Relaxed structures from a DFT study of interstitial H in amorphous In-Ga-Zn oxide (In:Ga:Zn = 1:2:1)

They can include metastable forms and reference structures, such as a clean host or a free molecule. Learned potentials proposed many of the starting structures, and made any amorphous part.

A periodic cell (Ga36HIn18O99Zn18, charge +1), relaxed in r2SCAN:
172
Lattice="13.0268 0 0 0 13.0268 0 0 0 13.0268" pbc="T T T"
O 8.495 12.977 0.114
O 12.82 3.695 0.176
Ga 1.449 2.882 0.444
Ga 10.41 8.081 0.383
O 12.388 8.496 0.545
O 4.941 8.955 0.49
O 7.015 2.598 0.617
O 8.07 5.513 0.571
O 10.219 9.973 0.642
Ga 8.613 1.625 0.712
Ga 11.995 10.366 0.666
Ga 11.261 3.15 1.031
Zn 8.794 11.284 1.034
O 0.345 11.597 0.997
Ga 1.466 5.917 1.191
Ga 0.037 0.428 1.327
O 1.69 1.306 1.36
O 2.95 7.042 1.445
O 4.272 2.388 1.512
O 2.237 4.263 1.514
O 7.383 9.963 1.663
O 11.705 1.589 1.876
Ga 9.156 5.652 2.013
O 9.71 7.463 2.076
O 10.585 4.484 2.167
Zn 5.694 8.993 2.285
In 3.436 0.504 2.439
O 5.53 4.561 2.429
O 0.161 6.227 2.398
Ga 3.785 3.971 2.47
O 8.55 1.745 2.568
In 6.412 2.337 2.634
Zn 12.691 8.122 2.65
Ga 8.397 8.703 2.687
O 12.043 10.045 2.701
O 3.003 11.521 2.71
O 9.769 12.013 2.688
O 6.951 7.559 2.76
O 5.571 0.35 2.856
In 0.957 11.008 2.996
Ga 2.79 7.82 3.111
O 1.371 8.944 3.197
Ga 6.467 5.891 3.304
O 0.302 0.016 3.414
O 4.272 8.756 3.491
O 8.187 5.19 3.627
Ga 10.617 10.689 3.63
Ga 9.25 0.449 3.668
In 11.82 5.253 3.665
Zn 12.104 1.546 3.775
O 9.222 9.543 4.118
O 12.529 3.395 4.289
O 3.219 3.891 4.263
O 3.142 0.971 4.416
Ga 6.076 12.557 4.412
O 2.399 6.718 4.532
In 3.501 10.373 4.484
O 12.087 7.16 4.596
O 6.117 2.679 4.677
O 5.538 10.852 4.724
O 7.812 0.129 4.787
O 10.683 0.736 4.808
O 5.52 6.246 4.795
Zn 1.369 3.73 4.95
O 1.629 11.077 5.124
Zn 4.285 2.305 5.186
Zn 3.77 5.518 5.211
In 1.436 0.186 5.317
Ga 8.621 4.602 5.384
Ga 0.774 7.025 5.383
O 11.274 10.943 5.375
O 10.457 5.026 5.49
Ga 7.182 1.623 5.84
O 8.644 2.818 5.751
O 1.046 2.158 6.05
O 5.635 0.359 6.06
Zn 11.728 3.438 6.108
O 0.693 5.283 6.075
Zn 10.869 6.895 6.135
In 9.582 10.119 6.325
O 3.762 9.193 6.434
Ga 11.225 12.93 6.4
Ga 6.099 6.454 6.508
In 5.935 9.906 6.54
O 0.828 8.385 6.574
In 0.199 10.393 6.619
O 7.58 5.39 6.758
O 9.544 8.148 6.82
O 12.995 12.54 6.797
O 7.723 10.861 6.931
O 4.091 2.309 7.15
O 4.373 5.864 7.106
O 11.223 1.696 7.238
O 2.655 0.16 7.318
Zn 3.133 7.437 7.332
O 6.361 8.056 7.349
Ga 4.494 0.388 7.472
Ga 2.22 2.152 7.456
Zn 9.363 2.291 7.496
O 10.016 12.033 7.506
O 7.743 1.122 7.655
Ga 8.244 12.363 7.915
O 12.279 3.959 7.951
Ga 0.843 5.027 7.983
Ga 3.364 10.115 8.018
O 4.911 11.133 8.014
O 2.282 3.891 8.061
O 11.424 6.76 8.117
O 11.947 9.663 8.158
Zn 4.285 4.184 8.285
O 1.683 10.603 8.31
O 1.673 6.68 8.381
Zn 0.029 8.013 8.486
Ga 9.923 7.841 8.598
Ga 12.337 2.214 8.668
O 9.292 3.726 8.739
Zn 10.814 5.045 8.831
O 6.045 3.523 8.899
In 1.404 12.591 8.922
O 1.087 1.756 9.013
In 7.557 4.967 8.963
O 3.913 8.599 9.073
O 4.908 0.448 9.252
Zn 5.926 7.966 9.261
O 8.908 6.584 9.488
O 7.637 12.11 9.621
O 9.746 9.352 9.684
Zn 5.997 11.096 9.668
In 6.479 1.724 9.757
O 12.606 12.422 9.771
O 6.113 6.215 9.943
In 11.399 10.717 9.856
H 3.597 8.529 9.991
O 0.623 4.774 10.114
O 3.494 4.796 10.108
O 11.378 1.978 10.209
Zn 2.009 3.373 10.217
O 6.64 9.288 10.445
In 1.986 6.398 10.485
O 0.256 7.74 10.454
O 8.205 1.407 10.809
In 9.6 2.964 10.794
O 10.729 4.759 10.754
O 2.395 12.539 10.832
Ga 8.447 9.311 10.967
O 10.314 12.238 10.969
Ga 4.153 13.001 10.962
Ga 11.727 0.397 11.068
Ga 4.815 5.607 11.05
O 7.934 4.345 11.182
Ga 8.521 12.584 11.279
O 5.129 11.518 11.382
O 3.758 7.109 11.495
O 5.06 1.458 11.61
In 9.165 6.063 11.598
O 12.576 10.39 11.726
In 12.403 5.331 11.798
O 2.578 2.86 12.033
Ga 0.433 8.682 11.999
O 8.084 10.813 11.995
Zn 0.983 11.851 11.996
O 8.89 8.042 12.197
O 12.883 0.525 12.444
O 5.243 4.41 12.421
O 1.096 6.291 12.492
O 2.078 9.286 12.451
In 6.187 10.181 12.546
Ga 4.342 2.755 12.644
Ga 7.054 4.219 12.827
O 10.87 6.372 12.819
O 9.898 2.682 12.922
Ga 3.385 8.172 12.985

A periodic cell (Ga36HIn18O99Zn18, charge +1), relaxed in HSE06:
172
Lattice="13.0268 0 0 0 13.0268 0 0 0 13.0268" pbc="T T T"
O 8.499 12.974 0.093
O 12.817 3.686 0.183
Ga 10.409 8.078 0.379
Ga 1.454 2.891 0.452
O 12.388 8.493 0.548
O 4.948 8.957 0.464
O 7.016 2.599 0.617
O 8.082 5.5 0.573
O 10.228 9.966 0.635
Ga 8.605 1.615 0.699
Ga 12 10.36 0.676
Ga 11.255 3.145 1.031
Zn 8.796 11.277 1.023
O 0.329 11.607 1.012
Ga 1.474 5.921 1.193
Ga 0.038 0.434 1.32
O 1.689 1.311 1.359
O 2.944 7.057 1.445
O 4.268 2.387 1.506
O 2.248 4.269 1.512
O 7.381 9.954 1.652
O 11.712 1.591 1.873
Ga 9.155 5.651 2.017
O 9.7 7.46 2.064
O 10.593 4.493 2.163
Zn 5.685 8.975 2.263
O 5.529 4.562 2.425
O 0.169 6.222 2.398
In 3.417 0.504 2.451
Ga 3.792 3.967 2.468
O 8.533 1.716 2.552
In 6.405 2.307 2.62
Zn 12.704 8.123 2.649
O 6.944 7.55 2.746
Ga 8.387 8.696 2.674
O 12.042 10.049 2.702
O 2.984 11.534 2.726
O 9.752 11.994 2.694
O 5.544 0.344 2.854
In 0.947 11.022 3.005
Ga 2.78 7.839 3.107
O 1.369 8.965 3.189
Ga 6.469 5.885 3.298
O 0.314 0.026 3.428
O 4.258 8.781 3.475
O 8.19 5.202 3.631
Ga 10.609 10.672 3.627
Ga 9.234 0.431 3.662
In 11.827 5.25 3.657
Zn 12.097 1.546 3.773
O 9.214 9.528 4.106
O 12.524 3.404 4.295
O 3.223 3.902 4.256
O 3.132 0.975 4.417
Ga 6.046 12.568 4.419
O 2.396 6.741 4.528
In 3.488 10.376 4.488
O 6.114 2.658 4.648
O 12.1 7.132 4.599
O 7.787 0.131 4.771
O 10.668 0.729 4.792
O 5.534 6.245 4.792
O 5.503 10.874 4.755
Zn 1.369 3.726 4.949
O 1.627 11.078 5.13
Zn 4.281 2.312 5.179
Zn 3.773 5.542 5.188
In 1.438 0.182 5.321
Ga 8.62 4.613 5.388
Ga 0.78 7.024 5.397
O 11.256 10.924 5.369
O 10.452 5.033 5.487
Ga 7.183 1.625 5.826
O 8.627 2.834 5.755
O 1.057 2.153 6.043
O 5.62 0.38 6.062
Zn 11.713 3.458 6.11
O 0.728 5.283 6.086
Zn 10.874 6.902 6.139
In 9.559 10.124 6.301
O 3.756 9.193 6.442
Ga 11.215 12.931 6.383
Ga 6.103 6.453 6.503
In 5.922 9.913 6.547
O 0.785 8.391 6.573
In 0.198 10.4 6.635
O 7.58 5.395 6.765
O 9.566 8.172 6.833
O 12.982 12.538 6.773
O 7.714 10.861 6.911
O 4.075 2.333 7.146
O 4.382 5.854 7.093
O 11.214 1.707 7.222
O 2.66 0.178 7.338
O 6.349 8.06 7.334
Zn 3.168 7.423 7.372
Ga 4.493 0.441 7.477
Ga 2.202 2.15 7.463
Zn 9.345 2.292 7.499
O 9.999 12.038 7.466
O 7.741 1.113 7.632
Ga 8.238 12.362 7.897
O 12.282 3.965 7.954
Ga 0.851 5.024 7.988
Ga 3.373 10.108 8.026
O 4.925 11.097 8.042
O 2.269 3.87 8.11
O 11.422 6.763 8.127
O 11.975 9.683 8.191
Zn 4.284 4.19 8.291
O 1.703 10.626 8.299
O 1.675 6.674 8.387
Zn 0.031 8.017 8.493
Ga 9.929 7.842 8.606
Ga 12.321 2.214 8.652
O 9.289 3.724 8.75
O 6.053 3.527 8.912
Zn 10.817 5.046 8.852
In 1.417 12.591 8.934
O 1.058 1.738 9
In 7.563 4.966 8.97
O 3.917 8.581 9.074
O 4.936 0.449 9.247
Zn 5.946 7.966 9.256
O 8.923 6.571 9.491
O 7.67 12.089 9.61
O 9.77 9.335 9.711
Zn 6.021 11.094 9.678
In 6.467 1.746 9.786
O 12.637 12.394 9.802
O 6.115 6.211 9.938
In 11.417 10.702 9.886
H 3.61 8.48 9.987
O 0.614 4.784 10.13
O 3.494 4.815 10.112
O 11.36 1.958 10.188
Zn 2.004 3.389 10.225
In 1.975 6.397 10.492
O 0.292 7.759 10.462
O 6.654 9.279 10.452
O 8.204 1.404 10.791
In 9.599 2.958 10.795
O 10.734 4.74 10.773
O 2.413 12.543 10.83
Ga 4.815 5.619 11.049
Ga 8.457 9.303 10.976
O 10.327 12.235 10.957
Ga 4.169 12.999 10.955
Ga 11.735 0.394 11.056
O 7.945 4.346 11.191
Ga 8.535 12.576 11.262
O 5.156 11.535 11.391
O 3.748 7.113 11.489
O 5.047 1.475 11.594
In 9.177 6.056 11.598
O 12.581 10.386 11.744
In 12.404 5.314 11.815
O 2.575 2.869 12.04
Ga 0.44 8.686 12.011
O 8.084 10.807 11.991
Zn 0.978 11.862 11.991
O 8.895 8.027 12.194
O 12.877 0.521 12.441
O 5.25 4.412 12.41
O 1.094 6.273 12.496
O 2.078 9.285 12.473
In 6.194 10.181 12.537
Ga 4.338 2.765 12.643
Ga 7.056 4.221 12.829
O 10.879 6.382 12.796
O 9.897 2.67 12.924
Ga 3.389 8.175 12.981

A periodic cell (Ga36HIn18O99Zn18, charge +1), relaxed in r2SCAN:
172
Lattice="13.0268 0 0 0 13.0268 0 0 0 13.0268" pbc="T T T"
Ga 3.388 8.255 0.021
O 8.478 12.96 0.12
Ga 1.274 2.66 0.161
O 12.828 3.849 0.167
Ga 10.353 8.106 0.355
O 8.156 5.431 0.507
O 7.017 2.573 0.61
O 4.884 9.098 0.575
Ga 8.609 1.604 0.727
O 10.183 9.946 0.725
Ga 11.97 10.334 0.747
O 12.36 8.451 0.837
O 0.286 11.673 0.858
Ga 11.286 3.138 0.961
Ga 1.464 5.896 1.11
Zn 8.778 11.292 1.053
O 2.289 4.257 1.216
Ga 0.068 0.471 1.372
O 1.73 1.346 1.394
O 4.29 2.368 1.469
O 2.892 7.091 1.459
O 7.365 9.964 1.675
O 11.695 1.629 1.901
Ga 9.106 5.608 2.033
O 9.697 7.402 2.017
O 10.616 4.538 2.05
Ga 3.715 3.977 2.327
In 3.419 0.508 2.449
O 5.483 4.558 2.416
Zn 5.673 9.008 2.352
O 0.302 6.161 2.47
O 8.508 1.758 2.581
In 6.363 2.346 2.622
Ga 8.406 8.68 2.641
O 6.95 7.536 2.696
O 12.051 10.174 2.741
O 2.973 11.52 2.725
O 9.692 12.022 2.71
Zn 12.688 8.101 2.77
O 5.535 0.351 2.883
In 0.944 11.044 2.994
Ga 2.743 7.808 3.151
Ga 6.433 5.886 3.271
O 1.356 8.974 3.261
O 0.285 0.041 3.4
O 4.235 8.744 3.523
O 8.149 5.154 3.614
In 11.833 5.216 3.596
Ga 10.583 10.728 3.646
Ga 9.179 0.46 3.686
Zn 12.041 1.548 3.79
O 3.152 3.9 4.14
O 9.236 9.501 4.087
O 12.489 3.377 4.292
O 3.102 0.968 4.431
Ga 6.016 12.546 4.442
O 12.043 7.117 4.524
In 3.433 10.352 4.529
O 6.058 2.687 4.68
O 2.418 6.77 4.655
O 7.752 0.13 4.809
O 10.633 0.717 4.793
O 5.526 6.277 4.773
O 5.475 10.851 4.771
Zn 1.341 3.7 4.888
Zn 3.801 5.464 5.113
O 1.567 11.118 5.149
Zn 4.22 2.333 5.151
In 1.403 0.2 5.354
Ga 8.602 4.588 5.383
Ga 0.727 6.981 5.386
O 11.216 10.973 5.399
O 10.429 5.033 5.475
O 8.593 2.804 5.735
Ga 7.121 1.629 5.848
O 0.599 5.22 6.042
O 5.585 0.364 6.09
O 1.033 2.18 6.062
Zn 11.74 3.529 6.133
Zn 10.829 6.909 6.086
In 9.51 10.142 6.308
O 0.523 8.443 6.422
O 3.684 9.209 6.423
Ga 11.168 12.937 6.388
Ga 6.101 6.437 6.498
In 5.856 9.883 6.597
In 0.138 10.455 6.663
O 7.586 5.39 6.758
O 9.562 8.177 6.833
O 7.658 10.865 6.915
O 12.935 12.569 6.862
O 4.387 5.745 7.022
O 4.007 2.359 7.136
O 11.185 1.733 7.177
Zn 3.252 7.376 7.197
O 2.634 0.149 7.37
O 6.27 8.016 7.394
Ga 4.446 0.489 7.484
Ga 2.134 2.129 7.523
Zn 9.326 2.284 7.473
O 9.961 12.058 7.489
O 7.697 1.123 7.668
Ga 8.198 12.36 7.913
O 12.262 3.964 8.031
Ga 0.807 5.04 7.978
O 1.61 6.719 8.11
O 11.432 6.755 8.115
O 2.21 3.848 8.211
Zn 4.305 4.154 8.241
Ga 3.333 9.889 8.177
O 4.886 10.89 8.209
Zn 12.995 7.996 8.28
O 11.944 9.717 8.284
O 1.662 10.527 8.399
Ga 12.289 2.17 8.621
Ga 9.947 7.862 8.607
O 9.276 3.694 8.739
O 6.052 3.507 8.877
Zn 10.742 5.055 8.861
O 0.979 1.611 8.971
In 7.544 4.967 8.976
O 3.691 8.257 9.042
In 1.456 12.529 9.035
O 4.962 0.395 9.228
Zn 5.66 7.976 9.332
O 9.018 6.496 9.447
O 7.727 12.025 9.638
Zn 6.056 11.049 9.741
In 6.499 1.719 9.757
O 9.748 9.294 9.771
O 3.628 5.009 9.997
O 0.772 5.14 10.088
O 6.223 6.278 10.053
In 2.348 6.778 10.137
H 1.092 9.106 10.051
In 11.42 10.654 10.064
O 11.366 1.824 10.151
Zn 2.135 3.697 10.241
O 0.725 8.233 10.291
O 12.918 12.168 10.315
O 6.58 9.233 10.509
O 8.221 1.35 10.794
In 9.626 2.881 10.773
O 10.765 4.65 10.798
O 2.518 12.381 10.908
Ga 8.386 9.225 10.986
Ga 4.234 12.975 10.978
O 7.964 4.298 11.143
Ga 4.897 5.669 11.133
O 10.455 12.278 11.117
Ga 11.929 0.432 11.222
Ga 8.6 12.543 11.289
O 5.299 11.598 11.478
O 5.063 1.502 11.554
In 9.183 6.054 11.562
In 12.472 5.341 11.7
O 3.793 7.075 11.69
O 2.566 2.821 11.889
O 12.472 10.041 11.865
O 8.158 10.771 11.993
Zn 1.262 11.277 12.005
O 11.043 6.768 12.307
O 8.723 7.982 12.283
Ga 0.41 8.418 12.295
O 5.263 4.378 12.411
O 0.988 6.59 12.469
O 12.936 1.133 12.578
Ga 4.306 2.752 12.62
O 1.997 9.374 12.569
In 6.254 10.181 12.62
Ga 7.086 4.161 12.776
O 9.896 2.635 12.908

A periodic cell (Ga36HIn18O99Zn18, charge +1), relaxed in HSE06:
172
Lattice="13.0268 0 0 0 13.0268 0 0 0 13.0268" pbc="T T T"
Ga 3.392 8.24 0.015
O 8.494 12.962 0.099
Ga 1.267 2.648 0.158
O 12.825 3.838 0.16
Ga 10.352 8.102 0.356
O 8.157 5.428 0.516
O 4.895 9.084 0.541
O 7.019 2.578 0.612
Ga 8.604 1.6 0.716
O 10.195 9.945 0.702
Ga 11.977 10.329 0.747
O 12.355 8.451 0.832
O 0.284 11.672 0.866
Ga 11.284 3.142 0.963
Zn 8.783 11.287 1.038
Ga 1.468 5.894 1.121
O 2.291 4.26 1.229
Ga 0.074 0.469 1.37
O 1.736 1.337 1.387
O 4.287 2.367 1.471
O 2.886 7.101 1.464
O 7.362 9.953 1.654
O 11.714 1.636 1.894
Ga 9.112 5.609 2.035
O 9.681 7.406 2.012
O 10.62 4.539 2.063
Ga 3.717 3.973 2.333
Zn 5.657 8.986 2.324
O 5.478 4.558 2.413
In 3.403 0.502 2.458
O 0.297 6.154 2.471
O 8.489 1.731 2.567
In 6.354 2.319 2.609
Ga 8.387 8.675 2.633
O 6.936 7.531 2.691
O 12.046 10.182 2.735
O 2.95 11.526 2.734
O 9.674 12.006 2.713
Zn 12.69 8.095 2.765
O 5.512 0.342 2.879
In 0.931 11.049 3.008
Ga 2.73 7.829 3.148
Ga 6.433 5.877 3.266
O 1.341 8.984 3.253
O 0.293 0.046 3.402
O 4.216 8.772 3.507
O 8.152 5.17 3.618
In 11.84 5.212 3.599
Ga 10.571 10.713 3.638
Ga 9.164 0.444 3.678
Zn 12.034 1.55 3.784
O 3.156 3.904 4.143
O 9.219 9.493 4.074
O 12.482 3.384 4.303
O 3.1 0.958 4.433
Ga 5.992 12.561 4.449
O 12.051 7.098 4.528
In 3.43 10.363 4.532
O 2.41 6.786 4.645
O 6.053 2.663 4.652
O 7.732 0.132 4.797
O 10.618 0.717 4.776
O 5.536 6.272 4.769
O 5.449 10.873 4.799
Zn 1.338 3.701 4.896
Zn 4.215 2.332 5.149
Zn 3.798 5.485 5.098
O 1.573 11.118 5.152
In 1.405 0.196 5.352
Ga 8.598 4.601 5.388
Ga 0.729 6.985 5.395
O 11.19 10.959 5.387
O 10.421 5.04 5.481
O 8.572 2.824 5.745
Ga 7.122 1.631 5.835
O 5.573 0.385 6.092
O 1.049 2.17 6.053
Zn 11.721 3.535 6.136
O 0.618 5.226 6.051
Zn 10.83 6.916 6.091
In 9.49 10.145 6.287
O 0.503 8.448 6.422
O 3.684 9.218 6.428
Ga 11.157 12.933 6.365
Ga 6.099 6.439 6.493
In 5.849 9.893 6.603
In 0.151 10.462 6.678
O 7.582 5.397 6.766
O 9.578 8.2 6.845
O 12.922 12.563 6.811
O 7.652 10.864 6.905
O 4.388 5.748 7.012
O 3.996 2.374 7.137
O 11.172 1.735 7.17
Zn 3.265 7.379 7.214
O 2.641 0.163 7.396
O 6.255 8.023 7.376
Ga 4.448 0.524 7.493
Ga 2.12 2.123 7.528
Zn 9.308 2.286 7.478
O 9.948 12.058 7.453
O 7.694 1.115 7.65
Ga 8.197 12.36 7.9
O 12.266 3.962 8.032
Ga 0.813 5.034 7.98
O 1.607 6.717 8.114
O 11.424 6.762 8.123
O 2.197 3.83 8.235
Zn 4.308 4.158 8.237
Ga 3.343 9.889 8.18
O 4.904 10.864 8.231
Zn 12.991 7.998 8.285
O 11.987 9.741 8.311
O 1.686 10.553 8.393
Ga 12.273 2.164 8.613
Ga 9.941 7.859 8.613
O 9.273 3.695 8.752
O 6.061 3.509 8.894
Zn 10.749 5.053 8.872
O 0.952 1.587 8.952
In 7.55 4.965 8.986
O 3.69 8.256 9.046
In 1.481 12.531 9.062
O 4.981 0.401 9.229
Zn 5.672 7.977 9.326
O 9.018 6.494 9.457
O 7.751 12.021 9.629
In 6.498 1.73 9.772
O 9.776 9.284 9.784
Zn 6.084 11.046 9.751
O 3.628 5.016 9.988
O 6.214 6.268 10.039
O 0.772 5.155 10.106
In 2.349 6.777 10.127
H 1.103 9.098 10.07
In 11.444 10.65 10.081
O 11.362 1.826 10.151
Zn 2.136 3.72 10.259
O 0.742 8.229 10.304
O 12.93 12.172 10.312
O 6.6 9.226 10.511
O 8.227 1.355 10.776
In 9.631 2.885 10.778
O 10.773 4.649 10.804
O 2.538 12.382 10.921
Ga 8.405 9.227 10.987
Ga 4.254 12.969 10.979
Ga 4.895 5.665 11.125
O 10.471 12.276 11.101
Ga 11.942 0.433 11.21
O 7.976 4.306 11.156
Ga 8.619 12.544 11.273
O 5.314 11.597 11.484
O 5.054 1.507 11.553
In 9.193 6.049 11.566
In 12.472 5.34 11.712
O 3.778 7.056 11.687
O 2.566 2.832 11.902
O 12.495 10.04 11.869
O 8.156 10.771 11.984
Zn 1.29 11.268 12.034
O 11.033 6.733 12.345
O 8.743 7.976 12.268
Ga 0.422 8.414 12.306
O 5.268 4.374 12.399
O 0.973 6.587 12.491
O 12.941 1.128 12.576
Ga 4.305 2.754 12.626
O 2.008 9.365 12.574
In 6.263 10.173 12.609
Ga 7.087 4.167 12.782
O 9.894 2.637 12.915

A periodic cell (Ga36HIn18O99Zn18, charge +1), relaxed in r2SCAN:
172
Lattice="13.0268 0 0 0 13.0268 0 0 0 13.0268" pbc="T T T"
Ga 3.482 8.159 0.032
O 12.847 3.805 0.101
O 8.537 12.921 0.135
Ga 10.013 8.13 0.334
Ga 1.456 2.95 0.401
O 8.197 5.438 0.537
O 7.033 2.558 0.613
O 5.014 8.982 0.588
O 10.287 9.916 0.584
Ga 8.634 1.579 0.717
Ga 12.056 10.314 0.695
O 12.988 8.635 0.794
Ga 11.302 3.186 0.943
O 0.319 11.625 1.016
Zn 8.767 11.223 1.066
Ga 1.44 6.018 1.165
H 0.811 8.837 1.244
Ga 0.044 0.462 1.293
O 1.689 1.361 1.306
O 2.236 4.346 1.442
O 4.266 2.41 1.483
O 2.967 7.056 1.52
O 11.736 1.65 1.832
O 7.502 9.943 1.87
O 10.64 4.544 2.073
Ga 9.134 5.614 2.07
O 9.685 7.434 2.07
In 3.409 0.536 2.43
Ga 3.78 4.02 2.395
O 5.545 4.559 2.406
O 0.177 6.271 2.437
Zn 5.769 9.043 2.372
O 8.545 1.722 2.57
In 6.409 2.332 2.63
O 2.996 11.56 2.746
O 9.745 11.968 2.712
O 6.98 7.523 2.808
O 12.014 10.034 2.757
O 5.543 0.365 2.865
Ga 8.424 8.661 2.87
Zn 12.622 8.129 3
In 0.945 11.062 3.014
O 1.39 8.983 3.116
Ga 2.797 7.829 3.19
Ga 6.462 5.865 3.32
O 0.304 0.064 3.404
O 4.282 8.783 3.507
O 8.183 5.136 3.64
In 11.847 5.217 3.64
Ga 9.219 0.419 3.673
Zn 12.059 1.554 3.741
Ga 10.6 10.692 3.702
O 3.209 3.928 4.187
O 12.539 3.373 4.253
O 9.324 9.453 4.258
O 3.081 1.059 4.386
Ga 6.054 12.549 4.41
In 3.485 10.387 4.522
O 12.077 7.088 4.639
O 6.105 2.693 4.672
O 2.399 6.771 4.655
O 7.783 0.124 4.797
O 10.665 0.723 4.775
O 5.526 6.251 4.799
O 5.532 10.854 4.757
Zn 1.388 3.681 4.876
O 1.585 11.11 5.116
Zn 4.266 2.343 5.154
Zn 3.789 5.494 5.183
In 1.416 0.22 5.321
Ga 8.641 4.571 5.405
O 11.268 11 5.421
O 10.468 5.003 5.485
Ga 0.762 6.932 5.525
Ga 7.154 1.621 5.844
O 8.622 2.792 5.76
O 5.604 0.374 6.052
O 1.017 2.194 6.06
Zn 11.839 3.499 6.133
O 0.629 5.158 6.075
Zn 10.835 6.865 6.164
O 3.717 9.188 6.383
Ga 11.197 12.959 6.387
Ga 6.13 6.432 6.512
O 0.566 8.434 6.49
In 9.659 10.11 6.483
In 5.902 9.886 6.584
In 0.138 10.443 6.611
O 7.616 5.382 6.765
O 12.969 12.577 6.833
O 9.516 8.111 6.869
O 7.724 10.822 6.973
O 4.033 2.357 7.119
O 4.427 5.746 7.063
O 11.203 1.732 7.184
Zn 3.291 7.372 7.244
O 2.637 0.174 7.282
Ga 4.449 0.466 7.439
O 6.281 8.02 7.388
Ga 2.15 2.144 7.502
Zn 9.351 2.287 7.5
O 9.987 12.092 7.511
O 7.711 1.119 7.671
Ga 8.212 12.356 7.921
O 12.263 3.961 8.045
Ga 0.83 5.017 8.047
O 1.658 6.681 8.098
O 11.464 6.747 8.141
O 11.771 9.7 8.131
Ga 3.295 9.903 8.107
O 4.821 10.976 8.08
O 2.246 3.83 8.23
Zn 4.314 4.14 8.262
O 1.628 10.557 8.255
Zn 0.019 8.061 8.392
Ga 12.294 2.179 8.641
Ga 9.964 7.821 8.628
O 9.301 3.698 8.774
O 0.98 1.627 8.941
O 6.069 3.499 8.901
Zn 10.789 5.051 8.908
In 1.363 12.538 8.863
In 7.56 4.961 8.972
O 3.676 8.311 9.03
O 4.935 0.422 9.193
Zn 5.613 7.957 9.302
O 9.039 6.467 9.473
Zn 5.945 11.137 9.628
O 7.633 12.078 9.638
In 6.513 1.689 9.738
O 9.716 9.251 9.802
O 3.626 5.009 9.994
O 6.237 6.279 10.007
In 11.399 10.589 9.974
O 12.699 12.234 9.972
O 11.308 1.867 10.149
O 0.763 5.063 10.087
In 2.311 6.806 10.171
Zn 2.147 3.694 10.29
O 0.517 7.956 10.289
O 6.508 9.3 10.4
O 8.205 1.363 10.847
In 9.61 2.925 10.804
O 2.379 12.549 10.77
Ga 4.111 0.018 10.897
O 10.799 4.717 10.878
Ga 8.292 9.253 10.938
O 10.297 12.154 10.986
Ga 11.69 0.336 11.062
Ga 4.928 5.636 11.094
O 7.971 4.318 11.169
Ga 8.505 12.526 11.3
O 5.131 11.616 11.36
O 5.038 1.49 11.536
In 9.204 6.053 11.571
In 12.513 5.513 11.703
O 3.875 7.047 11.656
O 12.578 10.237 11.806
Zn 0.915 11.872 11.891
O 2.613 2.95 12.002
Ga 0.652 8.64 11.969
O 8.018 10.746 12.034
O 8.523 7.96 12.228
O 12.848 0.536 12.43
O 5.309 4.385 12.417
In 6.056 10.171 12.431
O 1.097 6.56 12.483
O 10.998 6.878 12.466
O 2.251 9.335 12.474
Ga 4.372 2.76 12.626
Ga 7.117 4.172 12.813
O 9.904 2.645 12.917
